Relaxed surfaces of Mo7W2S62Se4 (C2)

Miller indices refer to the conventional cell with roughly a = 9.3 Å, b = 16.2 Å, c = 23.9 Å, beta = 88.6°. A slab's termination, or an adsorbate's site, needn't be the most stable one. Unless it was free, the lattice is the bulk crystal's, which may come from another functional.

A (001) slab (7 Mo, 62 S, 4 Se and 2 W atoms), relaxed in r2SCAN+rVV10 with the first 34 atoms held:
75
Lattice="9.3049 0 0 -4.6554 8.0566 0 0 0 36.0307" pbc="T T F"
S 5.476 0.008 13.305
S 1.902 2.496 13.266
S 5.734 4.003 13.404
S -0.653 6.854 14.042
S 1.283 0.713 14.051
S 4.61 5.44 14.321
S 1.445 4.013 14.548
S 7.016 0.111 14.634
S -1.965 3.561 14.58
S -1.859 8.014 15.208
Se 3.276 4.373 15.706
Se 6.711 1.9 15.877
S -0.123 5.856 17.425
S -4.277 7.518 17.542
S 3.603 1.744 18.072
S -1.236 4.401 18.34
S 4.97 5.604 18.265
S 1.381 6.386 18.707
S -0.397 0.688 18.983
S 5.323 1.522 19.153
S 2.213 2.685 19.239
S -2.688 5.326 19.444
S 0.594 7.731 20.033
S 1.157 1.221 20.208
S 3.696 5.62 21.719
S 7.083 2.851 21.894
S -1.781 6.896 22.482
S 2.957 3.974 22.687
S 5.52 1.863 22.774
S 3.38 7.233 22.943
S -0.664 2.843 23.219
S -0.255 6.102 23.587
S 1.809 0.127 23.661
S 4.467 3.242 23.854
S 2.948 1.52 7.149
S 6.056 1.526 7.148
S -1.699 4.206 7.149
S 1.396 4.208 7.148
S -3.257 6.893 7.149
S -0.152 6.89 7.145
S 2.949 6.894 7.147
S -0.148 1.524 7.15
S 4.497 4.21 7.15
W 1.398 0.627 8.733
Mo 4.507 0.623 8.725
Mo 7.604 0.628 8.729
Mo -0.149 3.315 8.733
Mo 2.942 3.314 8.73
Mo 6.055 3.316 8.73
Mo -1.7 5.994 8.728
Mo 1.397 5.997 8.727
W 4.494 6 8.73
S -0.151 1.521 10.317
S 2.955 1.513 10.305
S 6.057 1.529 10.305
S -1.697 4.208 10.314
S 1.397 4.216 10.313
S 4.491 4.211 10.306
S -3.256 6.89 10.317
S -0.154 6.889 10.302
S 2.948 6.893 10.315
S 4.822 7.178 24.411
S -0.951 4.408 24.526
Se 5.737 0.337 26.174
Se 1.989 2.258 26.269
S 5.653 4.691 26.826
S -0.144 6.996 27.384
S 1.561 0.475 27.509
S 7.417 0.866 27.514
S 1.425 3.972 27.548
S 4.248 5.716 27.934
S -2.106 4.146 28.064
S 3.276 0.078 28.559
S 6.765 2.289 28.836
S 2.989 4.349 28.818

A (001) slab (7 Mo, 62 S, 4 Se and 2 W atoms), relaxed in r2SCAN+rVV10:
75
Lattice="9.3049 0 0 -4.6554 8.0566 0 0 0 37.272" pbc="T T F"
S 7.333 3.225 7.227
S 3.872 5.874 7.161
S -1.529 7.269 7.74
S 5.762 2.099 7.933
S 3.124 4.162 8.028
S 3.557 7.453 8.443
S -0.479 3.216 8.642
S 2.013 0.529 8.866
S -0.027 6.501 8.92
S 4.624 3.305 9.152
S -4.169 7.52 9.758
S -0.783 4.839 9.879
Se 6.078 0.757 11.466
Se 2.163 2.549 11.597
S 5.736 5.076 12.138
S 0.251 7.418 12.73
S 7.765 1.366 12.767
S 1.529 4.271 12.832
S 1.891 0.784 12.91
S -1.941 4.651 13.313
S 4.327 6.067 13.272
S 3.668 0.505 13.9
S 7.086 2.766 14.098
S 3.072 4.67 14.12
S -3.268 6.893 17.049
S -0.165 6.885 17.048
S 2.937 6.893 17.048
S -0.162 1.52 17.053
S 2.929 1.522 17.058
S 6.038 1.515 17.06
S -1.712 4.208 17.065
S 1.376 4.201 17.054
S 4.494 4.206 17.061
W 1.382 0.625 18.638
Mo 4.49 0.619 18.632
Mo 7.591 0.623 18.636
Mo -0.164 3.31 18.642
Mo 2.929 3.314 18.636
Mo 6.044 3.31 18.64
Mo -1.714 5.994 18.636
Mo 1.385 5.994 18.63
W 4.484 5.999 18.634
S -0.166 1.516 20.224
S 2.94 1.512 20.211
S 6.042 1.522 20.212
S -1.711 4.206 20.224
S 1.384 4.214 20.218
S 4.48 4.21 20.214
S -3.271 6.889 20.223
S -0.167 6.885 20.207
S 2.936 6.888 20.219
S 1.826 2.512 23.152
S 0.828 8.045 23.174
S 5.731 4.079 23.372
S 1.244 0.726 24
S -0.666 6.861 23.959
S 1.4 4.047 24.44
S 4.6 5.479 24.362
S 7.035 0.101 24.505
S -1.964 3.579 24.542
S 2.808 0.002 25.134
Se 3.207 4.36 25.675
Se 6.718 1.867 25.806
S -0.249 5.764 27.393
S 5.04 7.355 27.514
S 3.785 1.851 28.12
S -1.31 4.279 28.352
S 4.882 5.501 28.406
S 1.308 6.313 28.63
S -0.34 0.699 28.829
S 2.292 2.721 29.244
S 5.398 1.469 29.339
S -2.725 5.195 29.532
S 0.554 7.602 30.045
S 1.184 1.216 30.111

A (001) slab (14 Mo, 124 S, 8 Se and 4 W atoms), relaxed in r2SCAN+rVV10 with the first 84 atoms held:
150
Lattice="9.3049 0 0 -4.6554 8.0566 0 0 0 61.3155" pbc="T T F"
W 1.387 0.621 18.64
Mo 4.497 0.614 18.629
Mo 7.595 0.621 18.636
Mo -0.158 3.307 18.644
Mo 2.933 3.312 18.636
Mo 6.051 3.307 18.643
Mo -1.708 5.99 18.636
Mo 1.39 5.99 18.628
W 4.489 5.996 18.632
S -0.165 1.513 20.207
S 2.951 1.507 20.187
S 6.048 1.519 20.19
S -1.702 4.204 20.203
S 1.389 4.215 20.196
S 4.482 4.205 20.19
S -3.263 6.883 20.208
S -0.161 6.88 20.181
S 2.938 6.886 20.2
S 5.476 0.008 23
S 1.902 2.496 22.96
S 5.734 4.003 23.099
S 1.283 0.713 23.746
S -0.653 6.854 23.737
S 4.61 5.44 24.016
S 1.445 4.013 24.242
S 7.016 0.111 24.328
S -1.965 3.561 24.275
S -1.859 8.014 24.903
Se 3.276 4.373 25.4
Se 6.711 1.9 25.572
S -0.123 5.856 27.119
S -4.277 7.518 27.237
S 3.603 1.744 27.767
S -1.236 4.401 28.034
S 4.97 5.604 27.96
S 1.381 6.386 28.402
S -0.397 0.688 28.678
S 5.323 1.522 28.847
S 2.213 2.685 28.934
S -2.688 5.326 29.139
S 0.594 7.731 29.727
S 1.157 1.221 29.902
S 3.696 5.62 31.413
S 7.083 2.851 31.588
S -1.781 6.896 32.177
S 2.957 3.974 32.382
S 5.52 1.863 32.468
S 3.38 7.233 32.638
S -0.664 2.843 32.914
S -0.255 6.102 33.281
S 1.809 0.127 33.356
S 4.467 3.242 33.549
S 4.83 7.175 34.079
S -0.958 4.41 34.196
Se 5.887 0.473 35.744
Se 2.027 2.209 35.915
S 5.611 4.834 36.413
S 7.588 1.103 36.987
S 0.108 7.153 37.041
S 1.423 3.975 37.073
S 1.77 0.52 37.3
S -2.087 4.37 37.579
S 4.199 5.766 37.57
S 3.577 0.266 38.217
S 6.907 2.489 38.316
S 2.965 4.338 38.355
S -0.317 1.244 41.116
S 2.775 1.249 41.126
S 5.885 1.237 41.126
S -1.863 3.93 41.135
S 1.22 3.922 41.12
S 4.346 3.924 41.128
S -3.418 6.615 41.108
S -0.317 6.604 41.112
S 2.782 6.619 41.109
W 1.228 0.347 42.683
Mo 4.339 0.34 42.673
Mo 7.437 0.347 42.679
Mo -0.317 3.032 42.688
Mo 2.775 3.037 42.679
Mo 5.893 3.032 42.686
Mo -1.867 5.716 42.679
Mo 1.232 5.716 42.671
W 4.33 5.722 42.676
S 7.357 3.22 7.225
S 3.9 5.882 7.162
S -1.485 7.259 7.744
S 5.78 2.099 7.928
S 3.15 4.173 8.034
S 3.596 7.462 8.444
S -0.459 3.202 8.644
S 2.06 0.525 8.868
S 0.008 6.483 8.93
S 4.651 3.309 9.152
S -4.129 7.523 9.757
S -0.762 4.824 9.882
Se 6.122 0.773 11.463
Se 2.202 2.542 11.595
S 5.747 5.09 12.147
S 0.31 7.432 12.737
S 7.812 1.4 12.752
S 1.545 4.259 12.824
S 1.941 0.777 12.911
S -1.927 4.676 13.321
S 4.329 6.073 13.278
S 3.721 0.517 13.903
S 7.124 2.783 14.095
S 3.077 4.67 14.121
S -3.263 6.891 17.048
S -0.16 6.88 17.043
S 2.943 6.891 17.045
S -0.157 1.517 17.052
S 2.933 1.519 17.056
S 6.044 1.513 17.056
S -1.706 4.204 17.064
S 1.381 4.197 17.051
S 4.501 4.202 17.06
S -0.319 1.238 44.271
S 2.788 1.234 44.256
S 5.888 1.243 44.26
S -1.863 3.929 44.272
S 1.232 3.938 44.264
S 4.327 3.934 44.259
S -3.424 6.611 44.268
S -0.319 6.607 44.251
S 2.783 6.61 44.263
S 1.671 2.233 47.194
S 0.674 7.73 47.22
S 5.588 3.753 47.412
S 1.082 0.447 48.038
S -0.838 6.562 47.994
S 4.473 5.164 48.404
S 1.26 3.765 48.491
S 7.199 3.246 48.578
S 2.216 7.825 48.563
S -2.013 7.767 49.168
Se 3.075 4.055 49.72
Se 6.568 1.546 49.853
S -0.383 5.48 51.434
S 4.9 7.044 51.558
S 3.636 1.551 52.164
S -1.435 3.983 52.385
S 4.75 5.187 52.448
S 1.172 6.029 52.671
S 8.817 0.386 52.871
S 2.137 2.418 53.282
S 5.249 1.179 53.387
S 6.451 4.887 53.571
S 0.412 7.31 54.09
S 1.033 0.914 54.153
